Relaxed structures: I4/mmm Ba2ZnN2(001) on I-4 ZnAl2Te4(100)

4 cells of Ba2ZnN2(001) on 1 of ZnAl2Te4(100), with [1-10] along [010]; the film is strained by +2.4% and +0.9% in the plane and −0.7% along its normal. The learned potential PET-MAD placed the film on the substrate, for up to three pairs of terminations. DFT then relaxed up to 6 Å on each side of the interface, with the rest of the substrate held and the rest of the film rigid, and the same atoms of each slab alone.

The interface (12 Al, 32 Ba, 32 N, 24 Te and 22 Zn atoms), relaxed in r2SCAN+rVV10:
122
Lattice="6.006 0 0 0 11.8358 0 0 0 57.6" pbc="T T F"
Te 4.556 7.337 6.609
Te 1.445 10.41 6.692
Al 5.968 8.815 8.114
Zn 3.402 6.426 8.637
Al 2.594 11.357 8.706
Te 1.428 1.603 9.714
Te 4.589 4.353 9.745
Te 1.482 7.556 9.945
Te 4.514 10.209 9.936
Al 3.015 2.972 11.345
Al 0.005 5.905 11.34
Zn 6.002 0.029 11.354
Te 4.437 7.488 12.754
Te 1.59 10.266 12.774
Te 4.572 1.57 12.93
Te 1.413 4.348 12.91
Al 3.003 0 14.344
Zn 3.003 5.918 14.344
Al 0 8.877 14.344
Te 1.434 1.57 15.757
Te 4.593 4.348 15.777
Te 1.569 7.488 15.933
Te 4.416 10.266 15.913
Zn 0 0 17.347
Al 3.003 2.959 17.347
Al 0 5.918 17.347
Te 4.437 7.488 18.76
Te 1.59 10.266 18.78
Te 4.572 1.57 18.936
Te 1.413 4.348 18.916
Al 3.008 11.801 20.332
Zn 2.982 5.976 20.374
Al 0.024 8.846 20.358
Te 1.563 1.643 21.736
Te 4.509 4.405 21.854
Te 4.412 10.23 21.939
Te 1.589 7.557 22.022
Al 0.945 5.033 22.636
Zn 5.615 0.487 22.895
Al 3.079 2.954 23.513
Te 4.508 1.351 25.013
Te 1.597 4.396 25.14
Ba 1.581 1.178 27.384
Ba 4.631 4.315 27.388
Ba 1.61 7.331 27.392
Ba 4.589 10.159 27.371
N 5.051 6.951 27.896
N 2.008 9.891 27.875
N 2.15 3.794 27.991
N 5.151 0.745 28.109
Zn 4.623 7.196 29.63
Zn 1.604 10.15 29.619
Zn 4.61 1.227 29.735
Zn 1.605 4.207 29.652
N 1.318 4.401 31.432
N 4.361 7.343 31.433
N 1.375 10.28 31.43
Ba 1.515 1.32 31.526
N 4.289 1.477 31.504
Ba 4.51 4.293 31.536
Ba 1.516 7.262 31.53
Ba 4.519 10.195 31.519
Ba 4.492 1.345 33.991
Ba 1.489 4.304 33.991
Ba 4.492 7.263 33.991
Ba 1.489 10.222 33.991
N 1.488 1.341 34.159
N 4.491 4.3 34.159
N 1.488 7.259 34.159
N 4.491 10.218 34.159
Zn 1.489 1.344 35.984
Zn 4.492 4.303 35.984
Zn 1.489 7.262 35.984
Zn 4.492 10.221 35.984
N 1.489 1.344 37.809
N 4.492 4.303 37.809
N 1.489 7.262 37.809
N 4.492 10.221 37.809
Ba 4.493 1.346 37.976
Ba 1.49 4.305 37.976
Ba 4.493 7.264 37.976
Ba 1.49 10.223 37.976
Ba 1.489 1.345 40.401
Ba 4.492 4.304 40.401
Ba 1.489 7.263 40.401
Ba 4.492 10.222 40.401
N 4.491 1.341 40.569
N 1.488 4.3 40.569
N 4.491 7.259 40.569
N 1.488 10.218 40.569
Zn 4.492 1.344 42.394
Zn 1.489 4.303 42.394
Zn 4.492 7.262 42.394
Zn 1.489 10.221 42.394
N 4.492 1.344 44.219
N 1.489 4.303 44.219
N 4.492 7.262 44.219
N 1.489 10.221 44.219
Ba 1.49 1.346 44.386
Ba 4.493 4.305 44.386
Ba 1.49 7.264 44.386
Ba 4.493 10.223 44.386
Ba 4.491 1.344 46.793
Ba 1.488 4.303 46.793
Ba 4.491 7.262 46.793
Ba 1.488 10.221 46.793
N 1.485 1.345 46.923
N 4.488 4.304 46.923
N 1.485 7.263 46.923
N 4.488 10.222 46.923
Zn 1.497 1.343 48.741
Zn 4.5 4.302 48.741
Zn 1.497 7.261 48.741
Zn 4.5 10.22 48.741
N 1.511 1.34 50.547
N 4.514 4.299 50.547
N 1.511 7.258 50.547
N 4.514 10.217 50.547
Ba 4.511 1.348 50.898
Ba 1.508 4.307 50.898
Ba 4.511 7.266 50.898
Ba 1.508 10.225 50.898

The strained slab of I4/mmm Ba2ZnN2(001) alone (32 Ba, 32 N and 16 Zn atoms), relaxed in r2SCAN+rVV10:
80
Lattice="6.006 0 0 0 11.8358 0 0 0 38.4" pbc="T T F"
Ba 1.644 1.276 7.57
Ba 4.647 4.232 7.57
Ba 1.644 7.19 7.571
Ba 4.646 10.152 7.571
N 5.067 0.994 7.888
N 2.062 3.951 7.888
N 5.068 6.907 7.889
N 2.066 9.867 7.889
Zn 4.615 1.255 9.625
Zn 1.612 4.214 9.625
Zn 4.616 7.172 9.626
Zn 1.613 10.131 9.626
N 4.336 1.401 11.414
N 1.334 4.36 11.414
N 4.336 7.319 11.414
N 1.333 10.277 11.414
Ba 1.498 1.321 11.573
Ba 4.501 4.28 11.573
Ba 1.498 7.239 11.573
Ba 4.501 10.198 11.573
Ba 4.477 1.333 13.99
Ba 1.474 4.292 13.99
Ba 4.477 7.251 13.99
Ba 1.474 10.21 13.99
N 1.473 1.329 14.158
N 4.476 4.288 14.158
N 1.473 7.247 14.158
N 4.476 10.206 14.158
Zn 1.474 1.332 15.983
Zn 4.477 4.291 15.983
Zn 1.474 7.25 15.983
Zn 4.477 10.209 15.983
N 1.474 1.332 17.808
N 4.477 4.291 17.808
N 1.474 7.25 17.808
N 4.477 10.209 17.808
Ba 4.477 1.334 17.975
Ba 1.474 4.293 17.975
Ba 4.477 7.252 17.975
Ba 1.474 10.211 17.975
Ba 1.474 1.333 20.4
Ba 4.477 4.292 20.4
Ba 1.474 7.251 20.4
Ba 4.477 10.21 20.4
N 4.476 1.329 20.567
N 1.473 4.288 20.567
N 4.476 7.247 20.567
N 1.473 10.206 20.567
Zn 4.477 1.332 22.392
Zn 1.474 4.291 22.392
Zn 4.477 7.25 22.392
Zn 1.474 10.209 22.392
N 4.477 1.332 24.218
N 1.474 4.291 24.218
N 4.477 7.25 24.218
N 1.474 10.209 24.218
Ba 1.474 1.334 24.384
Ba 4.477 4.293 24.384
Ba 1.474 7.252 24.384
Ba 4.477 10.211 24.384
Ba 4.476 1.333 26.791
Ba 1.473 4.292 26.791
Ba 4.476 7.25 26.791
Ba 1.473 10.209 26.791
N 1.47 1.333 26.922
N 4.473 4.292 26.922
N 1.47 7.251 26.922
N 4.473 10.21 26.922
Zn 1.482 1.331 28.739
Zn 4.485 4.29 28.739
Zn 1.482 7.249 28.739
Zn 4.485 10.208 28.739
N 1.496 1.329 30.546
N 4.499 4.287 30.546
N 1.496 7.246 30.546
N 4.499 10.205 30.546
Ba 4.496 1.336 30.897
Ba 1.493 4.295 30.897
Ba 4.496 7.254 30.897
Ba 1.493 10.213 30.897
